Relaxed structures: Pm-3m RbMnF3(100) on Pm-3m BaSnO3(100)

1 cell of RbMnF3(100) on 2 of BaSnO3(100), with [01-1] along [011]; the film is strained by −1.8% and −1.8% in the plane and +2.0% along its normal. The learned potential PET-MAD placed the film on the substrate, for up to three pairs of terminations. DFT then relaxed up to 6 Å on each side of the interface, with the rest of the substrate held and the rest of the film rigid, and the same atoms of each slab alone.

The interface (10 Ba, 30 F, 10 Mn, 30 O, 10 Rb and 10 Sn atoms), relaxed in r2SCAN+rVV10:
100
Lattice="4.1233 4.1233 0 -4.1233 4.1233 0 0 0 53.76" pbc="T T F"
O -0.001 2.059 7.348
O -2.059 4.122 7.348
O 2.064 4.122 7.348
O -0.001 6.182 7.348
Sn 2.06 2.06 7.366
Sn 2.06 6.184 7.366
Ba -0.002 4.12 9.339
Ba -0.002 8.243 9.339
O -2.062 6.184 9.392
O 2.062 6.184 9.392
O 0.001 2.061 11.448
O -2.059 4.122 11.449
O 2.064 4.122 11.449
O 0.001 6.184 11.448
Sn -2.061 6.183 11.454
Sn 2.062 6.183 11.454
Ba 0 0 13.509
O -2.062 2.062 13.509
O 2.062 2.062 13.509
Ba 0 4.123 13.509
Sn -2.062 2.062 15.57
O 0 2.062 15.57
Sn 2.062 2.062 15.57
O -2.062 4.123 15.57
O 2.062 4.123 15.57
O 0 6.185 15.57
Ba 0 0 17.632
O -2.062 2.062 17.632
O 2.062 2.062 17.632
Ba 0 4.123 17.632
Sn -2.062 2.062 19.694
O 0 2.062 19.694
Sn 2.062 2.062 19.694
O -2.062 4.123 19.694
O 2.062 4.123 19.694
O 0 6.185 19.694
Ba 0 0.001 21.727
O -2.062 2.062 21.741
O 2.061 2.062 21.741
Ba 0 4.124 21.727
Sn -2.062 2.063 23.79
O 0 2.063 23.796
Sn 2.062 2.063 23.79
O -2.062 4.124 23.796
O 2.062 4.125 23.796
O 0 6.186 23.796
Ba 0 0.002 25.789
O -2.062 2.063 25.826
O 2.062 2.063 25.826
Ba 0 4.125 25.789
Mn -2.061 2.064 27.84
Mn 2.062 2.064 27.84
F 0.001 2.064 27.915
F -2.061 4.125 27.916
F 2.063 4.125 27.916
F 0.001 6.187 27.916
Rb 0.002 0.003 30.017
F -2.059 2.064 29.977
F 2.063 2.065 29.977
Rb 0.002 4.126 30.017
Mn -2.059 2.065 32.106
F 0.003 2.065 32.106
Mn 2.064 2.065 32.106
F -2.059 4.126 32.106
F 2.064 4.127 32.106
F 0.003 6.188 32.106
Rb 0.003 0.003 34.233
F -2.059 2.065 34.233
F 2.065 2.065 34.233
Rb 0.003 4.127 34.233
Mn -2.059 2.065 36.376
F 0.003 2.065 36.376
Mn 2.065 2.065 36.376
F -2.059 4.127 36.376
F 2.064 4.127 36.376
F 0.003 6.188 36.376
Rb 0.003 0.003 38.519
F -2.059 2.065 38.519
F 2.065 2.065 38.519
Rb 0.003 4.127 38.519
Mn -2.059 2.065 40.662
F 0.003 2.065 40.662
Mn 2.065 2.065 40.662
F -2.059 4.127 40.662
F 2.064 4.127 40.662
F 0.003 6.188 40.662
Rb 0.002 0.002 42.675
F -2.06 2.063 42.695
F 2.063 2.063 42.695
Rb 0.002 4.125 42.676
Mn -2.061 2.064 44.739
F 0.001 2.062 44.725
Mn 2.062 2.064 44.739
F -2.061 4.126 44.724
F 2.061 4.126 44.724
F 0.001 6.185 44.725
Rb 0 0.001 46.7
F -2.062 2.063 46.726
F 2.062 2.064 46.726
Rb 0.002 4.125 46.701

The strained slab of Pm-3m RbMnF3(100) alone (30 F, 10 Mn and 10 Rb atoms), relaxed in r2SCAN+rVV10:
50
Lattice="4.1233 4.1233 0 -4.1233 4.1233 0 0 0 32" pbc="T T F"
Mn -2.054 2.065 6.505
F 0.015 2.066 6.466
F -2.054 4.12 6.467
F 2.07 4.135 6.466
Mn -2.054 6.189 6.505
F 0 6.188 6.467
F -2.052 2.065 8.591
Rb -4.115 4.127 8.568
Rb 0.008 4.127 8.569
F -2.054 6.189 8.592
Mn -2.052 2.066 10.72
F 0.009 2.066 10.717
F -2.052 4.128 10.717
F 2.07 4.127 10.718
Mn -2.053 6.189 10.72
F 0.009 6.19 10.716
F -2.051 2.066 12.839
Rb -4.113 4.127 12.839
Rb 0.01 4.127 12.839
F -2.051 6.189 12.839
Mn -2.051 2.066 14.982
F 0.01 2.066 14.982
F -2.051 4.127 14.982
F 2.072 4.127 14.982
Mn -2.051 6.189 14.982
F 0.01 6.189 14.982
F -2.051 2.066 17.125
Rb -4.113 4.127 17.125
Rb 0.01 4.127 17.125
F -2.051 6.189 17.125
Mn -2.051 2.066 19.268
F 0.01 2.066 19.268
F -2.051 4.127 19.268
F 2.072 4.127 19.268
Mn -2.051 6.189 19.268
F 0.01 6.189 19.268
F -2.052 2.064 21.3
Rb -4.114 4.126 21.281
Rb 0.01 4.126 21.282
F -2.053 6.187 21.3
Mn -2.054 2.065 23.344
F 0.008 2.062 23.331
F -2.054 4.127 23.33
F 2.069 4.127 23.329
Mn -2.054 6.188 23.344
F 0.008 6.185 23.33
F -2.055 2.063 25.332
Rb -4.116 4.125 25.305
Rb 0.01 4.126 25.306
F -2.054 6.187 25.332

The interface (10 Ba, 30 F, 10 Mn, 30 O, 10 Rb and 10 Sn atoms), relaxed in r2SCAN+rVV10:
100
Lattice="4.1233 4.1233 0 -4.1233 4.1233 0 0 0 53.76" pbc="T T F"
O 2.059 2.06 7.181
O 2.059 6.183 7.181
Ba -4.122 4.122 7.305
Ba 0.001 4.122 7.305
O 0 2.06 9.242
O -2.061 4.122 9.242
O 2.062 4.122 9.242
Sn -2.063 6.183 9.22
O 0 6.183 9.242
Sn 2.061 6.183 9.22
O -2.063 2.062 11.291
O 2.061 2.062 11.291
Ba -0.003 4.12 11.32
Ba 4.121 4.12 11.32
Sn -2.062 2.062 13.354
O 0 2.062 13.354
Sn 2.062 2.062 13.354
O -2.062 4.123 13.354
O 2.062 4.123 13.354
O 0 6.185 13.354
Ba 0 0 15.416
O -2.062 2.062 15.416
O 2.062 2.062 15.416
Ba 0 4.123 15.416
Sn -2.062 2.062 17.477
O 0 2.062 17.477
Sn 2.062 2.062 17.477
O -2.062 4.123 17.477
O 2.062 4.123 17.477
O 0 6.185 17.477
Ba 0 0 19.539
O -2.062 2.062 19.539
O 2.062 2.062 19.539
Ba 0 4.123 19.539
Sn -2.061 2.062 21.576
O 0.001 2.064 21.601
Sn 2.062 2.062 21.576
O -2.062 4.124 21.57
O 2.064 4.124 21.57
O 0.001 6.184 21.6
O -2.061 2.063 23.619
O -2.06 6.186 23.619
Ba 0.001 0.001 23.664
Ba 0.001 4.124 23.664
O -2.06 4.124 25.522
O 2.063 4.124 25.522
Sn -2.06 2.063 25.632
Sn 2.063 2.063 25.631
O 0.002 2.063 25.86
O 0.002 6.187 25.863
F -2.06 2.064 27.775
F 2.064 2.064 27.775
Mn 0.002 2.065 28.02
Mn 0.002 6.188 28.02
F 0.003 0.007 28.265
F 0.002 4.123 28.265
F 0.003 2.065 30.132
Rb -2.059 4.127 30.136
Rb 2.065 4.127 30.136
F 0.003 6.188 30.125
F -2.058 2.066 32.226
Mn 0.004 2.065 32.244
F -4.12 4.125 32.25
F 0.004 4.129 32.25
F -2.058 6.188 32.226
Mn 0.004 6.189 32.246
F 0.004 2.065 34.372
Rb -2.058 4.127 34.372
Rb 2.066 4.127 34.372
F 0.004 6.189 34.372
F 0.004 0.004 36.514
F -2.058 2.065 36.514
Mn 0.004 2.065 36.514
F 2.066 2.065 36.514
F 0.004 4.127 36.514
Mn 0.004 6.189 36.514
F 0.004 2.065 38.657
Rb -2.058 4.127 38.657
Rb 2.066 4.127 38.657
F 0.004 6.189 38.657
F 0.004 0.004 40.8
F -2.058 2.065 40.8
Mn 0.004 2.065 40.8
F 2.066 2.065 40.8
F 0.004 4.127 40.8
Mn 0.004 6.189 40.8
F 0.003 2.063 42.833
Rb -2.058 4.125 42.814
Rb 2.065 4.126 42.813
F 0.003 6.187 42.833
F 0.001 0.003 44.862
F -2.06 2.062 44.863
Mn 0.001 2.064 44.877
F 0.001 4.126 44.862
F -2.06 6.185 44.863
Mn 0.002 6.188 44.877
Rb -2.058 4.126 46.839
Rb 2.063 4.124 46.838
F 0.001 2.064 46.864
F 0.001 6.186 46.864

The interface (10 Ba, 30 F, 10 Mn, 30 O, 10 Rb and 10 Sn atoms), relaxed in r2SCAN+rVV10:
100
Lattice="4.1233 4.1233 0 -4.1233 4.1233 0 0 0 53.76" pbc="T T F"
O 2.059 2.06 7.192
O 2.059 6.183 7.192
Ba -4.122 4.122 7.316
Ba 0.001 4.122 7.316
Sn -2.063 6.183 9.231
Sn 2.061 6.183 9.231
O 0 2.06 9.253
O -2.061 4.122 9.253
O 2.062 4.122 9.253
O 0 6.183 9.253
O -2.063 2.062 11.302
O 2.061 2.062 11.302
Ba -0.003 4.12 11.331
Ba 4.121 4.12 11.331
Sn -2.062 2.062 13.365
O 0 2.062 13.365
Sn 2.062 2.062 13.365
O -2.062 4.123 13.365
O 2.062 4.123 13.365
O 0 6.185 13.365
Ba 0 0 15.427
O -2.062 2.062 15.427
O 2.062 2.062 15.427
Ba 0 4.123 15.427
Sn -2.062 2.062 17.489
O 0 2.062 17.489
Sn 2.062 2.062 17.489
O -2.062 4.123 17.489
O 2.062 4.123 17.489
O 0 6.185 17.489
Ba 0 0 19.55
O -2.062 2.062 19.55
O 2.062 2.062 19.55
Ba 0 4.123 19.55
Sn -2.061 2.062 21.599
O 0.001 2.063 21.603
O -2.062 4.124 21.603
O 2.064 4.123 21.603
Sn -2.061 6.185 21.599
O 0.001 6.184 21.603
O -2.06 6.185 23.65
O -2.06 2.062 23.651
Ba -4.121 4.124 23.68
Ba 0.002 4.124 23.68
Sn -2.059 2.062 25.681
O 0.002 2.062 25.715
O -2.059 4.124 25.715
O 2.064 4.124 25.715
Sn -2.059 6.185 25.681
O 0.003 6.186 25.715
F -2.058 2.062 27.815
Rb -4.12 4.124 27.839
Rb 0.004 4.124 27.839
F -2.058 6.186 27.815
Mn -2.057 2.063 29.981
F 0.002 2.063 29.979
F -2.057 4.127 29.979
F 2.067 4.122 29.979
Mn -2.057 6.186 29.981
F 0.007 6.186 29.979
F -2.056 2.063 32.094
Rb -4.118 4.125 32.095
Rb 0.005 4.124 32.095
F -2.056 6.186 32.094
Mn -2.056 2.063 34.229
F 0.006 2.063 34.229
F -2.056 4.125 34.229
F 2.067 4.125 34.229
Mn -2.056 6.186 34.229
F 0.006 6.186 34.229
F -2.056 2.063 36.372
Rb -4.117 4.125 36.372
Rb 0.006 4.125 36.372
F -2.056 6.186 36.372
Mn -2.056 2.063 38.515
F 0.006 2.063 38.515
F -2.056 4.125 38.515
F 2.067 4.125 38.515
Mn -2.056 6.186 38.515
F 0.006 6.186 38.515
F -2.056 2.063 40.658
Rb -4.117 4.125 40.658
Rb 0.006 4.125 40.658
F -2.056 6.186 40.658
Mn -2.057 2.063 42.679
F 0.005 2.061 42.69
F -2.058 4.125 42.689
F 2.063 4.125 42.689
Mn -2.057 6.187 42.679
F 0.005 6.186 42.691
F -2.06 2.062 44.709
F -2.059 6.185 44.709
Rb 0.004 0.005 44.782
Rb 0.005 4.124 44.784
Mn -2.06 2.064 46.707
Mn 2.064 2.064 46.707
F -0.01 2.063 46.807
F -2.06 4.138 46.808
F 2.063 4.114 46.807
F 0.012 6.186 46.806

The strained slab of Pm-3m RbMnF3(100) alone (30 F, 10 Mn and 10 Rb atoms), relaxed in r2SCAN+rVV10:
50
Lattice="4.1233 4.1233 0 -4.1233 4.1233 0 0 0 32" pbc="T T F"
F -2.062 2.062 6.438
F 2.062 2.062 6.438
Rb 0 0 6.538
Rb 0 4.124 6.538
Mn -2.061 2.063 8.53
Mn 2.063 2.063 8.53
F 0.001 2.062 8.573
F -2.061 4.124 8.574
F 2.063 4.124 8.574
F 0.001 6.186 8.573
F -2.058 2.064 10.646
F -2.058 6.187 10.646
Rb -4.12 4.126 10.672
Rb 0.003 4.126 10.672
Mn -2.056 2.066 12.744
F 0.006 2.066 12.744
F -2.056 4.127 12.744
F 2.067 4.127 12.744
Mn -2.056 6.189 12.744
F 0.006 6.189 12.744
F -2.056 2.066 14.887
Rb -4.118 4.127 14.887
Rb 0.006 4.127 14.887
F -2.056 6.189 14.887
Mn -2.056 2.066 17.03
F 0.006 2.066 17.03
F -2.056 4.127 17.03
F 2.067 4.127 17.03
Mn -2.056 6.189 17.03
F 0.006 6.189 17.03
F -2.056 2.066 19.173
Rb -4.118 4.127 19.173
Rb 0.006 4.127 19.173
F -2.056 6.189 19.173
Mn -2.057 2.066 21.194
F 0.005 2.064 21.205
Mn 2.066 2.066 21.194
F -2.058 4.128 21.203
F 2.063 4.128 21.203
F 0.005 6.189 21.205
F -2.06 2.064 23.223
F 2.064 2.064 23.224
Rb 0.004 0.008 23.297
Rb 0.005 4.127 23.298
Mn -2.06 2.067 25.222
Mn 2.064 2.067 25.222
F -0.01 2.066 25.321
F -2.06 4.141 25.322
F 2.063 4.117 25.322
F 0.012 6.189 25.32
